Relaxed point defects in Ho2O2S (P-3m1)

Each is one defect in a periodic cell, named by the atoms that it adds and removes. Nearby atoms may have rearranged, and its site needn't be the most stable one. Unless it was free, the lattice is the bulk crystal's, which may come from another functional.

S in place of one Ho atom (Ho23O24S13, charge -3), loosely relaxed in r2SCAN:
60
Lattice="7.5209 0 -6.549 -3.7605 6.5133 -6.549 3.7605 6.5133 6.549" pbc="T T T"
O 1.891 5.343 -8.999
O 5.515 5.293 -8.963
O 3.749 8.698 -8.972
Ho 5.744 7.562 -8.56
Ho 1.81 7.55 -8.5
Ho 3.718 4.252 -8.4
S 0.017 6.485 -6.666
S 3.703 6.53 -6.622
S 5.629 9.739 -6.618
S 5.583 3.264 -6.538
S -3.707 6.48 -6.509
Ho 3.732 8.712 -4.776
Ho 3.748 2.17 -4.709
Ho -1.883 5.306 -4.717
Ho 1.761 5.462 -4.692
Ho 5.522 5.473 -4.749
Ho 7.496 8.554 -4.689
Ho -0.007 8.703 -4.694
Ho 5.663 11.919 -4.734
O 1.923 7.622 -4.163
O 5.529 7.626 -4.17
O 3.755 10.848 -4.164
O 5.332 0.901 -4.072
S 8.243 2.609 -4.068
O -0.017 4.23 -4.125
O 3.627 4.35 -4.147
O 7.484 10.72 -4.142
O 7.437 5.529 -3.889
O -0.898 6.967 -3.902
O 3.743 8.685 -2.461
O 0.004 2.151 -2.399
O 3.687 2.205 -2.416
O 1.796 5.43 -2.441
O 5.429 5.392 -2.418
O 9.519 5.46 -2.37
O 7.485 8.593 -2.441
O 0.093 8.798 -2.407
O 1.927 11.95 -2.442
Ho 7.522 4.462 -1.996
Ho 3.652 4.328 -1.854
Ho 5.592 7.543 -1.912
Ho 1.854 7.608 -1.906
Ho 3.768 10.836 -1.892
Ho 1.86 1.071 -1.82
Ho -0.081 4.327 -1.847
Ho 9.414 7.588 -1.82
Ho 0.038 10.892 -1.828
S 5.626 3.262 -0.063
S -0.045 6.53 -0.133
S 7.48 6.48 -0.074
S 3.723 6.508 -0.012
S 1.903 9.712 -0.006
S 5.591 9.729 -0.022
S 1.843 3.267 0.053
Ho 5.653 5.429 1.837
Ho 1.875 5.423 1.889
Ho 3.77 8.637 1.854
O 3.825 4.396 2.431
O 1.927 7.622 2.437
O 5.63 7.576 2.426

S in place of one Ho atom (Ho23O24S13, charge -5), loosely relaxed in r2SCAN:
60
Lattice="7.5209 0 -6.549 -3.7605 6.5133 -6.549 3.7605 6.5133 6.549" pbc="T T T"
S 3.63 7.222 -10.463
O 1.936 5.173 -8.923
O 5.661 5.319 -8.921
Ho 5.541 7.632 -8.594
Ho 1.909 7.557 -8.55
O 3.753 8.933 -8.518
Ho 3.817 4.296 -8.415
S 0.068 6.54 -6.672
S 3.743 6.494 -6.576
S 5.614 3.213 -6.492
S 5.736 9.809 -6.525
Ho 3.794 8.691 -4.787
Ho 3.704 2.187 -4.676
Ho 5.613 5.412 -4.717
Ho -1.951 5.501 -4.702
Ho 1.817 5.49 -4.705
Ho 7.528 8.641 -4.713
Ho 0.101 8.794 -4.731
Ho 5.696 11.929 -4.671
O 5.632 7.599 -4.156
O 1.949 7.651 -4.165
O 3.758 10.756 -4.156
O 0.01 4.348 -4.127
O 3.676 4.42 -4.126
O 7.5 4.726 -4.067
O 7.588 10.689 -4.123
O -1.055 7.262 -3.984
O 4.412 0.401 -3.776
O 3.772 8.678 -2.46
O 1.961 11.988 -2.471
O -0.001 2.229 -2.424
O 3.781 2.377 -2.4
O 1.834 5.512 -2.441
O 5.534 5.494 -2.428
O 9.45 5.458 -2.443
O 7.523 8.612 -2.436
O 0.097 8.855 -2.425
Ho 1.946 1.138 -1.867
Ho 7.502 4.453 -1.895
Ho 5.629 7.617 -1.882
Ho 1.849 7.672 -1.896
Ho 3.791 10.869 -1.913
Ho 0.041 10.952 -1.892
Ho -0.004 4.363 -1.83
Ho 3.713 4.431 -1.824
Ho 9.46 7.601 -1.831
S -0.027 6.567 -0.077
S 7.528 6.558 -0.08
S 1.906 3.295 0.016
S 5.627 3.391 0.039
S 3.756 6.599 -0.008
S 1.918 9.795 -0.023
S 5.615 9.759 0.019
Ho 1.876 5.435 1.84
Ho 5.785 5.53 1.873
Ho 3.722 8.744 1.853
O 3.825 4.481 2.406
O 1.903 7.611 2.423
O 5.548 7.705 2.428
S 3.842 6.483 6.317

S in place of one Ho atom (Ho23O24S13, charge +2, atomic moments summing to 0.7 μB), loosely relaxed in r2SCAN:
60
Lattice="7.5209 0 -6.549 -3.7605 6.5133 -6.549 3.7605 6.5133 6.549" pbc="T T T"
O 5.051 7.544 -10.574
O 3.754 8.797 -9.074
O 5.652 5.448 -9.011
O 1.83 5.455 -8.989
Ho 3.764 4.329 -8.396
Ho 1.822 7.523 -8.233
Ho 5.694 7.515 -8.224
S 1.871 3.273 -6.555
S 5.642 3.278 -6.552
S 3.739 6.517 -6.561
S 5.62 9.759 -6.577
S -0.075 6.535 -6.485
Ho 3.718 2.247 -4.772
Ho -1.944 5.314 -4.736
Ho 1.85 5.424 -4.681
Ho 5.66 5.421 -4.673
Ho 7.524 8.625 -4.668
Ho 0.04 8.738 -4.73
Ho 3.76 8.665 -4.688
Ho 5.677 11.847 -4.725
S 7.521 1.904 -4.087
O -0.034 4.333 -4.144
O 3.735 4.341 -4.128
O 1.862 7.611 -4.136
O 5.628 7.599 -4.12
O 3.784 10.83 -4.145
O 7.501 10.799 -4.115
O 6.244 1.015 -4.018
O 7.532 4.655 -3.995
O 3.882 2.078 -2.535
O -0.123 8.581 -2.525
O 1.907 11.942 -2.464
O 0.039 2.182 -2.441
O 1.873 5.417 -2.44
O 5.58 5.461 -2.377
O 9.489 5.468 -2.379
O 3.741 8.674 -2.431
O 7.519 8.673 -2.408
Ho 1.889 1.072 -1.907
Ho -0.003 4.332 -1.867
Ho 3.768 4.329 -1.892
Ho 7.542 4.526 -1.854
Ho 1.862 7.579 -1.878
Ho 5.623 7.621 -1.857
Ho 0.022 10.842 -1.877
Ho 3.739 10.829 -1.879
Ho 9.453 7.639 -1.832
S 0.034 12.988 -0.063
S 1.882 3.221 0.008
S 5.641 3.253 -0.025
S 0.017 6.498 -0.012
S 3.748 6.473 -0.009
S 1.854 9.736 -0.028
S 7.594 6.564 0.071
Ho 5.666 5.437 1.844
Ho 3.752 8.677 1.842
Ho 1.878 5.443 1.898
O 3.798 4.32 2.417
O 1.895 7.613 2.442
O 5.655 7.619 2.388

S in place of one Ho atom (Ho23O24S13, charge -2, atomic moments summing to 0.8 μB), loosely relaxed in r2SCAN:
60
Lattice="7.5209 0 -6.549 -3.7605 6.5133 -6.549 3.7605 6.5133 6.549" pbc="T T T"
O 1.904 5.34 -8.955
O 5.614 5.408 -8.972
O 3.669 8.63 -8.66
Ho 1.819 7.559 -8.453
Ho 3.776 4.297 -8.393
Ho 5.61 7.608 -8.447
S 5.598 3.25 -6.587
S -0.008 6.507 -6.578
S 7.511 6.504 -6.561
S 3.732 6.477 -6.528
S 5.661 9.756 -6.546
Ho 5.572 5.394 -4.763
Ho 3.781 2.154 -4.702
Ho -1.911 5.428 -4.715
Ho 1.839 5.443 -4.711
Ho -0.047 8.738 -4.691
Ho 3.741 8.677 -4.728
Ho 7.52 8.656 -4.702
Ho 5.668 11.949 -4.696
S 8.299 2.821 -4.306
O 5.62 7.574 -4.153
O -0.02 4.327 -4.131
O 3.719 4.358 -4.141
O 7.468 4.367 -4.148
O -1.702 7.469 -4.093
O 1.852 7.621 -4.145
O 3.776 10.833 -4.137
O 7.537 10.805 -4.122
O 5.358 0.908 -4.046
O 5.654 5.41 -2.478
O 1.849 5.463 -2.464
O 7.502 8.634 -2.452
O 3.753 8.663 -2.46
O -0.019 2.167 -2.444
O 3.717 2.224 -2.424
O 9.373 5.416 -2.447
O 0.016 8.728 -2.42
O 1.922 11.945 -2.438
Ho -0.029 4.329 -1.853
Ho 3.747 4.359 -1.89
Ho 1.855 7.613 -1.883
Ho 5.635 7.569 -1.89
Ho 3.775 10.838 -1.871
Ho -0.002 10.891 -1.854
Ho 1.862 1.1 -1.841
Ho 7.51 4.291 -1.811
Ho 9.409 7.583 -1.826
S 1.949 3.332 -0.151
S 5.604 3.289 0.022
S 3.759 6.527 -0.022
S 7.498 6.485 -0.043
S 1.885 9.744 -0.015
S 5.611 9.74 -0.008
S -0.002 12.984 -0.047
Ho 1.93 5.4 1.841
Ho 3.754 8.678 1.849
Ho 5.682 5.443 1.854
O 3.817 4.415 2.424
O 1.887 7.577 2.424
O 5.625 7.604 2.427

S in place of one Ho atom (Ho23O24S13, charge -4, atomic moments summing to 0.8 μB), relaxed in r2SCAN:
60
Lattice="7.5209 0 -6.549 -3.7605 6.5133 -6.549 3.7605 6.5133 6.549" pbc="T T T"
O 1.894 5.316 -8.99
O 5.497 5.292 -8.959
O 3.643 8.625 -8.673
Ho 5.666 7.614 -8.576
Ho 1.817 7.546 -8.477
Ho 3.719 4.242 -8.389
S -0.004 6.477 -6.654
S 3.685 6.471 -6.562
S 5.652 9.751 -6.59
S 5.604 3.25 -6.532
S -3.704 6.493 -6.5
Ho 3.714 8.703 -4.782
Ho 3.762 2.152 -4.715
Ho -1.885 5.313 -4.708
Ho 1.765 5.47 -4.703
Ho 5.526 5.464 -4.744
Ho 7.493 8.548 -4.692
Ho -0.05 8.728 -4.695
Ho 5.667 11.911 -4.726
O 3.625 4.331 -4.157
O 1.908 7.627 -4.164
O 5.524 7.624 -4.171
O 3.758 10.841 -4.161
O 5.329 0.877 -4.072
S 8.527 2.776 -4.121
O -0.02 4.228 -4.132
O 7.488 10.712 -4.135
O 7.436 5.527 -3.886
O -0.913 6.969 -3.887
O 1.796 5.451 -2.469
O 3.739 8.68 -2.467
O -0.011 2.146 -2.414
O 3.701 2.197 -2.438
O 5.44 5.387 -2.427
O 9.523 5.47 -2.365
O 7.478 8.586 -2.439
O 0.099 8.816 -2.405
O 1.937 11.956 -2.444
Ho 7.531 4.363 -2.021
Ho -0.079 4.342 -1.862
Ho 3.659 4.326 -1.888
Ho 5.592 7.523 -1.914
Ho 1.835 7.612 -1.917
Ho 3.766 10.83 -1.892
Ho 1.863 1.09 -1.831
Ho 9.406 7.575 -1.829
Ho 0.035 10.903 -1.841
S 1.891 3.319 -0.123
S -0.062 6.537 -0.14
S 7.485 6.463 -0.079
S 5.586 3.287 -0.01
S 3.719 6.521 -0.023
S 1.901 9.715 -0.008
S 5.585 9.713 -0.022
Ho 5.659 5.43 1.829
Ho 3.759 8.633 1.848
Ho 1.865 5.398 1.87
O 3.839 4.431 2.427
O 1.916 7.624 2.431
O 5.627 7.584 2.419

Ho in place of one O atom (Ho25O23S12, charge +1, atomic moments summing to 1.6 μB), loosely relaxed in r2SCAN:
60
Lattice="7.5209 0 -6.549 -3.7605 6.5133 -6.549 3.7605 6.5133 6.549" pbc="T T T"
S 3.752 6.516 -13.081
O 1.843 5.341 -9.016
O 5.674 5.322 -9.025
Ho 1.583 7.448 -8.581
Ho 5.915 7.421 -8.574
Ho 3.763 4.331 -8.445
Ho 3.754 8.683 -7.273
S 1.875 3.275 -6.547
S 5.649 3.262 -6.528
S 3.749 6.333 -6.523
S -0.011 6.511 -6.54
S 5.799 9.848 -6.537
Ho 3.718 2.204 -4.741
Ho 7.519 2.171 -4.661
Ho -1.89 5.377 -4.74
Ho 1.852 5.418 -4.667
Ho 5.622 5.431 -4.707
Ho 0.011 8.701 -4.707
Ho 7.544 8.665 -4.669
Ho 5.646 11.92 -4.711
Ho 3.759 8.683 -4.403
O 5.588 1.066 -4.165
O 7.534 4.39 -4.16
O -1.841 7.564 -4.16
O 0.01 4.323 -4.131
O 3.744 4.357 -4.137
O 1.907 7.59 -4.091
O 5.636 7.63 -4.093
O 3.74 10.832 -4.094
O 7.516 10.833 -4.14
O 3.65 2.198 -2.478
O 5.586 5.504 -2.465
O 9.478 5.513 -2.478
O 0.089 8.699 -2.464
O -0.001 2.173 -2.434
O 1.867 5.421 -2.414
O 7.535 8.68 -2.414
O 1.883 11.959 -2.417
O 3.761 8.682 -2.302
Ho 7.54 4.673 -2.026
Ho 3.748 4.347 -1.895
Ho 0.016 10.869 -1.891
Ho 1.827 1.092 -1.844
Ho 0.024 4.296 -1.845
Ho 1.885 7.564 -1.791
Ho 5.669 7.624 -1.792
Ho 9.43 7.644 -1.846
Ho 3.726 10.866 -1.791
S 1.88 3.246 0.02
S 5.487 3.355 0.025
S 0.008 6.504 0.008
S 3.776 6.508 0.001
S 7.524 6.525 0.007
S 1.866 9.76 0
Ho 1.931 5.446 1.809
Ho 3.76 8.685 1.838
Ho 5.646 5.457 1.881
O 3.781 4.351 2.413
O 1.891 7.619 2.417
O 5.617 7.598 2.418

Ho in place of one O atom (Ho25O23S12, charge +3), loosely relaxed in r2SCAN:
60
Lattice="7.5209 0 -6.549 -3.7605 6.5133 -6.549 3.7605 6.5133 6.549" pbc="T T T"
O 1.839 5.404 -9.007
O 5.646 5.36 -9.048
Ho 5.852 7.436 -8.558
Ho 3.75 4.269 -8.476
Ho 1.634 7.501 -8.55
Ho 3.771 8.688 -6.878
S 5.633 3.262 -6.577
S 3.754 6.298 -6.637
S 5.84 9.883 -6.632
S 1.901 3.286 -6.541
S 7.49 6.488 -6.543
S -0.011 6.55 -6.542
Ho 7.52 2.172 -4.866
Ho 3.737 2.222 -4.752
Ho -1.914 5.383 -4.754
Ho 1.827 5.427 -4.68
Ho 5.639 5.417 -4.707
Ho 7.545 8.64 -4.681
Ho -0.011 8.691 -4.707
Ho 5.651 11.948 -4.704
O -0.011 4.338 -4.158
O 3.745 4.395 -4.151
O 7.483 10.817 -4.151
O 5.674 1.116 -4.135
O 7.527 4.298 -4.141
O -1.921 7.615 -4.141
O 1.908 7.617 -4.081
O 5.606 7.617 -4.083
Ho 3.756 8.683 -4.132
O 3.762 10.816 -4.082
O 0 2.172 -2.468
O 3.696 2.202 -2.496
O 5.639 5.477 -2.461
O 9.457 5.469 -2.503
O 0.04 8.665 -2.461
O 1.829 5.441 -2.432
O 7.533 8.634 -2.433
O 1.919 11.978 -2.433
O 3.76 8.683 -2.115
Ho 7.556 4.608 -2.01
Ho 1.84 1.114 -1.88
Ho -0.006 4.293 -1.881
Ho 3.703 4.388 -1.926
Ho 9.446 7.62 -1.882
Ho 0.068 10.886 -1.93
Ho 1.836 7.553 -1.723
Ho 5.699 7.587 -1.723
Ho 3.743 10.915 -1.723
S 5.457 3.364 -0.089
S 1.886 3.259 -0.029
S 3.775 6.479 0.007
S 7.559 6.502 0.006
S 1.843 9.774 0.006
Ho 1.936 5.423 1.792
Ho 3.761 8.683 1.815
Ho 5.668 5.471 1.869
O 3.813 4.328 2.395
O 1.888 7.592 2.391
O 5.644 7.607 2.392
S 3.758 6.506 6.521

Ho in place of one O atom (Ho25O23S12, charge +5), loosely relaxed in r2SCAN:
60
Lattice="7.5209 0 -6.549 -3.7605 6.5133 -6.549 3.7605 6.5133 6.549" pbc="T T T"
O 5.284 7.821 -10.31
Ho 3.753 8.697 -9.095
O 5.698 5.338 -8.961
O 1.712 5.414 -8.929
Ho 3.696 4.357 -8.394
Ho 6.102 7.268 -8.066
Ho 1.354 7.356 -8.062
S 3.736 6.671 -6.817
S 5.516 9.67 -6.818
S 5.571 3.36 -6.557
S 7.469 12.914 -6.558
S 1.886 3.319 -6.523
S -0.258 6.472 -6.376
Ho 7.527 2.172 -5.401
Ho 1.86 5.432 -4.678
Ho 3.758 8.684 -4.736
Ho 7.526 8.663 -4.677
Ho 3.721 2.286 -4.62
Ho -1.961 5.33 -4.619
Ho 5.71 5.41 -4.566
Ho -0.053 8.634 -4.563
Ho 5.621 12.007 -4.57
O 1.888 7.608 -4.189
O 5.625 7.605 -4.186
O 3.761 10.84 -4.189
O 0.003 4.335 -4.133
O 3.816 4.439 -4.104
O 7.407 10.852 -4.106
O 6.007 1.286 -3.767
O 7.512 3.936 -3.768
O 3.759 8.685 -2.463
O 0 2.172 -2.423
O 3.654 2.166 -2.414
O 1.9 5.422 -2.439
O 9.453 5.524 -2.41
O 5.712 5.582 -2.375
O 0.095 8.547 -2.374
O 7.515 8.706 -2.437
O 1.865 11.927 -2.44
Ho 1.789 1.048 -1.915
Ho 0.079 4.283 -1.912
Ho 2.001 7.554 -1.85
Ho 9.413 7.701 -1.913
Ho 3.662 10.771 -1.852
Ho 3.804 4.391 -1.845
Ho 5.617 7.727 -1.85
Ho 0.02 10.791 -1.846
Ho 7.578 4.93 -1.506
S 5.792 3.199 -0.28
S 2.002 3.264 -0.007
S 3.808 6.477 0.028
S 1.824 9.743 0.028
S 0.168 6.312 0.175
S 7.617 6.759 0.176
Ho 3.761 8.683 1.807
Ho 1.998 5.4 1.931
Ho 5.654 5.443 1.871
O 3.818 4.244 2.444
O 1.884 7.6 2.417
O 5.635 7.598 2.415

Ho in place of one O atom (Ho25O23S12, charge -1), loosely relaxed in r2SCAN:
60
Lattice="7.5209 0 -6.549 -3.7605 6.5133 -6.549 3.7605 6.5133 6.549" pbc="T T T"
S 3.747 6.527 -13.058
O 1.811 5.325 -9.013
O 5.719 5.317 -9.009
Ho 1.649 7.472 -8.582
Ho 5.867 7.466 -8.585
Ho 3.77 4.414 -8.429
Ho 3.759 8.685 -7.515
S 1.865 3.269 -6.552
S -0.001 6.491 -6.557
S 5.663 3.258 -6.503
S 3.748 6.38 -6.466
S 5.764 9.827 -6.473
Ho 3.716 2.191 -4.727
Ho -1.88 5.383 -4.724
Ho 1.874 5.411 -4.67
Ho 5.613 5.435 -4.706
Ho 0.02 8.706 -4.707
Ho 7.536 8.686 -4.669
Ho 5.647 11.913 -4.706
Ho 7.517 2.17 -4.456
Ho 3.758 8.683 -4.535
O 5.508 1.023 -4.194
O 7.534 4.487 -4.188
O -1.759 7.516 -4.189
O 0.027 4.315 -4.122
O 3.74 4.334 -4.129
O 1.906 7.569 -4.104
O 5.653 7.64 -4.104
O 3.724 10.844 -4.106
O 7.536 10.842 -4.126
O 3.623 2.153 -2.463
O 5.579 5.539 -2.462
O 9.456 5.554 -2.463
O 0.122 8.684 -2.463
O 0 2.175 -2.42
O 1.903 5.402 -2.408
O 3.761 8.681 -2.372
O 7.536 8.718 -2.407
O 1.849 11.936 -2.411
Ho 7.529 4.607 -2.037
Ho 3.815 4.294 -1.882
Ho -0.058 10.838 -1.877
Ho 1.816 1.067 -1.827
Ho 0.049 4.302 -1.827
Ho 1.909 7.557 -1.824
Ho 5.664 7.649 -1.822
Ho 9.417 7.663 -1.829
Ho 3.71 10.847 -1.822
S 1.869 3.236 0.044
S 0.02 6.523 -0.007
S 3.778 6.518 -0.003
S 7.502 6.526 -0.008
S 1.872 9.754 -0.006
S 5.529 3.333 0.081
Ho 1.918 5.454 1.824
Ho 3.762 8.688 1.846
Ho 5.63 5.437 1.878
O 3.763 4.364 2.421
O 1.894 7.642 2.425
O 5.596 7.586 2.427

Ho in place of one O atom (Ho25O23S12, charge -3, atomic moments summing to 1.6 μB), loosely relaxed in r2SCAN:
60
Lattice="7.5209 0 -6.549 -3.7605 6.5133 -6.549 3.7605 6.5133 6.549" pbc="T T T"
S 3.745 6.511 -13.06
O 1.859 5.224 -9.008
O 5.681 5.229 -9.001
Ho 1.516 7.384 -8.586
Ho 5.998 7.389 -8.597
Ho 3.773 4.388 -8.419
Ho 3.767 8.615 -7.616
S 1.86 3.266 -6.532
S 5.67 3.267 -6.498
S 3.739 6.365 -6.469
S -0.024 6.476 -6.51
S 5.72 9.819 -6.46
Ho 3.728 2.185 -4.698
Ho -1.87 5.392 -4.696
Ho 1.868 5.424 -4.652
Ho 5.618 5.438 -4.71
Ho 0.014 8.698 -4.692
Ho 7.536 8.691 -4.678
Ho 5.637 11.923 -4.681
Ho 3.764 8.697 -4.561
Ho 7.522 2.168 -4.454
O 5.533 1.038 -4.212
O 7.527 4.516 -4.178
O -1.793 7.537 -4.213
O 0.046 4.289 -4.125
O 3.766 4.349 -4.144
O 1.935 7.58 -4.122
O 5.653 7.646 -4.109
O 3.703 10.836 -4.119
O 7.536 10.827 -4.144
O 3.584 2.251 -2.453
O 5.601 5.573 -2.459
O 9.433 5.586 -2.456
O 0.169 8.781 -2.462
O 0.013 2.179 -2.415
O 1.989 5.374 -2.405
O 3.754 8.699 -2.383
O 7.534 8.699 -2.411
O 1.761 11.902 -2.407
Ho 7.516 4.606 -2.013
Ho 3.855 4.31 -1.867
Ho 1.869 7.541 -1.86
Ho -0.107 10.849 -1.871
Ho 1.862 1.039 -1.844
Ho 0.077 4.351 -1.848
Ho 5.646 7.676 -1.826
Ho 9.433 7.682 -1.818
Ho 3.683 10.909 -1.849
S 1.881 3.246 0.047
S 0.042 6.522 0.024
S 3.777 6.532 0
S 7.496 6.543 -0.001
S 1.873 9.76 0.006
S 5.562 3.313 0.092
Ho 1.909 5.453 1.828
Ho 5.634 5.447 1.894
Ho 3.76 8.687 1.852
O 3.742 4.383 2.399
O 5.58 7.595 2.422
O 1.893 7.651 2.43

Ho in place of one O atom (Ho25O23S12, charge +2, atomic moments summing to 0.9 μB), loosely relaxed in r2SCAN:
60
Lattice="7.5209 0 -6.549 -3.7605 6.5133 -6.549 3.7605 6.5133 6.549" pbc="T T T"
O 1.857 5.339 -9.017
O 5.662 5.37 -9.025
Ho 1.533 7.428 -8.588
Ho 3.765 4.294 -8.459
Ho 5.877 7.476 -8.547
Ho 3.675 8.653 -7.117
S 3.783 6.295 -6.572
S 5.785 9.835 -6.564
S 7.515 0.008 -6.548
S 1.885 3.279 -6.546
S 5.657 3.258 -6.546
S -0.024 6.524 -6.53
S 7.518 6.503 -6.548
Ho 3.716 2.221 -4.754
Ho 7.515 2.166 -4.737
Ho -1.899 5.386 -4.735
Ho 1.845 5.427 -4.68
Ho 5.648 5.422 -4.695
Ho 0.004 8.7 -4.707
Ho 7.552 8.655 -4.677
Ho 5.65 11.917 -4.714
Ho 3.79 8.686 -4.31
O 5.611 1.079 -4.161
O 0.001 4.338 -4.143
O 7.544 4.341 -4.143
O 3.752 4.387 -4.145
O -1.879 7.599 -4.142
O 1.925 7.615 -4.1
O 5.645 7.61 -4.074
O 3.744 10.829 -4.084
O 7.515 10.824 -4.143
O -0.002 2.185 -2.452
O 3.65 2.23 -2.495
O 5.634 5.469 -2.452
O 9.472 5.498 -2.484
O 0.07 8.676 -2.462
O 1.847 5.444 -2.431
O 7.544 8.657 -2.421
O 1.89 11.967 -2.418
O 3.777 8.678 -2.242
Ho 7.591 4.618 -2.003
Ho 1.825 1.108 -1.865
Ho 0.007 4.311 -1.864
Ho 3.719 4.38 -1.915
Ho 9.444 7.639 -1.863
Ho 0.037 10.874 -1.89
Ho 1.879 7.569 -1.772
Ho 5.69 7.595 -1.762
Ho 3.731 10.875 -1.766
S 1.87 3.249 -0.001
S 5.444 3.394 -0.029
S 3.775 6.503 0.002
S 7.545 6.51 0.004
S 1.859 9.768 -0.001
Ho 1.939 5.436 1.8
Ho 3.761 8.691 1.825
Ho 5.65 5.464 1.882
O 3.791 4.338 2.418
O 1.896 7.606 2.405
O 5.625 7.601 2.404

Ho in place of one O atom (Ho25O23S12, charge +4, atomic moments summing to 0.9 μB), loosely relaxed in r2SCAN:
60
Lattice="7.5209 0 -6.549 -3.7605 6.5133 -6.549 3.7605 6.5133 6.549" pbc="T T T"
O 5.301 7.8 -10.305
O 5.709 5.334 -8.958
O 1.714 5.389 -8.954
Ho 3.828 8.648 -8.97
Ho 3.698 4.374 -8.402
Ho 1.389 7.363 -8.158
Ho 6.124 7.261 -8.05
S 3.738 6.661 -6.801
S 5.527 9.676 -6.796
S 5.562 3.362 -6.579
S 7.477 12.945 -6.552
S 1.88 3.313 -6.529
S -0.229 6.477 -6.383
Ho 7.469 2.202 -5.292
Ho 1.858 5.43 -4.686
Ho 3.767 8.68 -4.743
Ho 7.534 8.672 -4.674
Ho 3.728 2.274 -4.625
Ho -1.95 5.357 -4.619
Ho 5.695 5.407 -4.576
Ho -0.046 8.635 -4.577
Ho 5.622 12.004 -4.6
O 1.899 7.604 -4.18
O 5.636 7.612 -4.178
O 3.757 10.835 -4.188
O 0.005 4.331 -4.131
O 3.803 4.432 -4.109
O 7.424 10.861 -4.112
O 5.944 1.315 -3.803
O 7.463 3.963 -3.793
O 3.766 8.682 -2.46
O 0.001 2.17 -2.434
O 3.631 2.181 -2.418
O 1.897 5.426 -2.436
O 9.472 5.538 -2.416
O 5.674 5.583 -2.383
O 0.107 8.555 -2.374
O 7.515 8.714 -2.437
O 1.865 11.923 -2.437
Ho 1.789 1.048 -1.895
Ho 0.082 4.277 -1.905
Ho 2.003 7.557 -1.853
Ho 9.414 7.702 -1.9
Ho 3.662 10.772 -1.852
Ho 3.796 4.38 -1.845
Ho 5.625 7.72 -1.846
Ho 0.012 10.794 -1.841
Ho 7.579 4.892 -1.602
S 5.773 3.207 -0.248
S 1.977 3.257 0.004
S 3.803 6.48 0.03
S 1.831 9.748 0.028
S 0.178 6.312 0.187
S 7.607 6.734 0.164
Ho 3.761 8.68 1.811
Ho 1.989 5.39 1.934
Ho 5.656 5.439 1.865
O 3.815 4.247 2.448
O 1.884 7.604 2.419
O 5.631 7.591 2.418

Ho in place of one O atom (Ho25O23S12, charge -2, atomic moments summing to 0.8 μB), loosely relaxed in r2SCAN:
60
Lattice="7.5209 0 -6.549 -3.7605 6.5133 -6.549 3.7605 6.5133 6.549" pbc="T T T"
O 5.654 5.24 -9.001
O 1.78 5.319 -9.009
Ho 5.987 7.4 -8.595
Ho 1.655 7.466 -8.572
Ho 3.74 4.406 -8.426
Ho 3.801 8.647 -7.583
S 7.5 0.019 -6.51
S 5.667 3.258 -6.498
S 3.746 6.369 -6.463
S -0.007 6.489 -6.546
S 5.752 9.827 -6.475
Ho 3.724 2.188 -4.725
Ho -1.871 5.392 -4.694
Ho 5.616 5.431 -4.708
Ho 0.015 8.691 -4.682
Ho 7.53 8.692 -4.673
Ho 5.636 11.914 -4.706
Ho 1.869 5.421 -4.648
Ho 3.761 8.692 -4.552
Ho 7.518 2.173 -4.437
O 5.499 1.014 -4.195
O 7.536 4.49 -4.188
O -1.811 7.543 -4.215
O 0.037 4.291 -4.133
O 3.759 4.321 -4.133
O 1.932 7.578 -4.121
O 5.649 7.639 -4.108
O 7.51 10.843 -4.132
O 3.71 10.852 -4.108
O 3.624 2.14 -2.462
O 5.594 5.543 -2.461
O 9.437 5.579 -2.461
O 0.159 8.786 -2.457
O -0.001 2.192 -2.419
O 1.991 5.357 -2.404
O 3.748 8.68 -2.378
O 7.52 8.712 -2.408
O 1.846 11.953 -2.411
Ho 7.536 4.593 -2.025
Ho 3.854 4.273 -1.872
Ho 0.06 4.37 -1.854
Ho 1.855 7.522 -1.858
Ho -0.066 10.869 -1.871
Ho 1.809 1.085 -1.823
Ho 5.644 7.647 -1.828
Ho 9.416 7.687 -1.828
Ho 3.686 10.837 -1.82
S 1.882 3.244 0.038
S 0.032 6.522 0.031
S 3.775 6.52 -0.006
S 7.495 6.529 -0.01
S 1.867 9.759 0.006
S 5.618 9.78 0.002
S 5.563 3.305 0.099
Ho 1.913 5.458 1.824
Ho 3.756 8.684 1.845
Ho 5.62 5.441 1.874
O 3.756 4.388 2.418
O 5.595 7.591 2.428
O 1.889 7.653 2.429

Ho in place of one O atom (Ho25O23S12, charge -4, atomic moments summing to 2.4 μB), relaxed in r2SCAN:
60
Lattice="7.5209 0 -6.549 -3.7605 6.5133 -6.549 3.7605 6.5133 6.549" pbc="T T T"
S 3.745 6.513 -13.058
O 1.853 5.228 -9.009
O 5.69 5.238 -9.001
Ho 1.52 7.387 -8.592
Ho 6.003 7.397 -8.592
Ho 3.776 4.436 -8.405
Ho 3.758 8.683 -7.664
S 1.858 3.261 -6.534
S 5.653 3.269 -6.502
S -0.019 6.467 -6.514
S 5.731 9.816 -6.452
S 3.752 6.414 -6.447
Ho 3.724 2.178 -4.696
Ho -1.871 5.394 -4.695
Ho 1.873 5.415 -4.657
Ho 5.622 5.438 -4.688
Ho 0.019 8.692 -4.689
Ho 7.533 8.686 -4.657
Ho 5.64 11.921 -4.687
Ho 3.762 8.685 -4.574
Ho 7.52 2.173 -4.447
O 5.527 1.033 -4.222
O 7.532 4.471 -4.214
O -1.776 7.527 -4.217
O 0.043 4.289 -4.123
O 3.743 4.329 -4.149
O 1.933 7.566 -4.122
O 5.645 7.66 -4.121
O 3.709 10.827 -4.122
O 7.541 10.849 -4.148
O 3.568 2.223 -2.455
O 5.478 5.555 -2.459
O 9.542 5.57 -2.456
O 0.187 8.76 -2.46
O -0.001 2.174 -2.411
O 1.975 5.364 -2.404
O 3.763 8.683 -2.386
O 7.531 8.802 -2.404
O 1.774 11.89 -2.405
Ho 7.518 4.76 -2.041
Ho 3.832 4.282 -1.857
Ho 1.888 7.525 -1.858
Ho 5.704 7.644 -1.854
Ho -0.085 10.825 -1.859
Ho 3.692 10.887 -1.854
Ho 1.842 1.028 -1.842
Ho 0.069 4.341 -1.843
Ho 9.369 7.661 -1.844
S 1.881 3.238 0.045
S 0.047 6.522 0.036
S 3.775 6.529 0.015
S 7.489 6.551 0.037
S 1.883 9.753 0.011
S 5.557 3.309 0.1
Ho 5.633 5.436 1.893
Ho 1.906 5.455 1.851
Ho 3.761 8.684 1.858
O 3.754 4.361 2.398
O 5.569 7.584 2.428
O 1.903 7.666 2.425
